Relaxed surfaces of Al2SiBeN4 (I-4)

Miller indices refer to the conventional cell with roughly a = 4.2 Å, c = 8.4 Å. A slab's termination, or an adsorbate's site, needn't be the most stable one. Unless it was free, the lattice is the bulk crystal's, which may come from another functional.

A (110) slab (16 Al, 8 Be, 32 N and 8 Si atoms), relaxed in r2SCAN:
64
Lattice="5.9749 0 0 0 8.3869 0 0 0 25.9687" pbc="T T F"
N 1.378 1.007 6.937
N 4.525 0.968 6.941
Si 5.955 0.239 7.262
Al 2.936 0.294 7.318
Be 1.451 2.539 8.004
Al 4.471 2.314 8.295
N 5.912 7.255 8.348
N 2.891 3.144 8.36
N 0.05 3.212 8.503
N 3.043 7.279 8.555
Al 1.486 6.329 8.714
Be 4.487 6.412 8.768
Al 2.974 4.097 9.891
Si 5.972 4.128 9.915
N 4.552 5.214 9.918
N 1.564 0.866 10.041
N 4.398 1 9.985
Al 5.953 0.01 10.092
N 1.414 5.176 10.07
Si 2.997 8.372 10.085
Be 4.476 2.07 11.444
N 5.919 3.12 11.377
N 2.964 7.268 11.438
Al 1.493 2.05 11.455
N 3.036 3.118 11.539
Be 1.501 6.229 11.535
Al 4.485 6.204 11.529
N 0.041 7.272 11.593
N 4.556 0.963 12.911
N 1.576 5.179 12.937
N 1.411 0.986 13.031
Al 0.006 4.131 12.961
Si 2.986 4.133 12.96
Si 0.001 8.326 13.008
Al 2.982 8.325 13.008
N 4.406 5.157 13.057
Be 1.487 2.035 14.434
Al 4.477 2.011 14.439
N 2.946 3.078 14.376
N 5.926 7.312 14.43
N 0.024 3.075 14.531
Al 1.494 6.243 14.513
Be 4.486 6.263 14.524
N 3.043 7.313 14.591
N 1.574 0.983 15.899
Al 3.01 4.204 15.877
Si 5.966 4.178 15.884
N 1.423 5.06 15.928
N 4.564 5.194 15.984
N 4.411 1.02 16.051
Al 0.013 8.29 16.078
Si 2.99 8.321 16.054
Be 4.476 2.218 17.201
Al 1.502 2.136 17.255
N 5.92 3.086 17.414
N 2.937 7.405 17.466
N 3.05 3.062 17.621
N 0.097 7.337 17.608
Al 4.492 6.508 17.674
Be 1.536 6.733 17.965
Si 3.007 4.433 18.707
Al 0.051 4.487 18.65
N 1.61 5.2 19.031
N 4.437 5.162 19.028
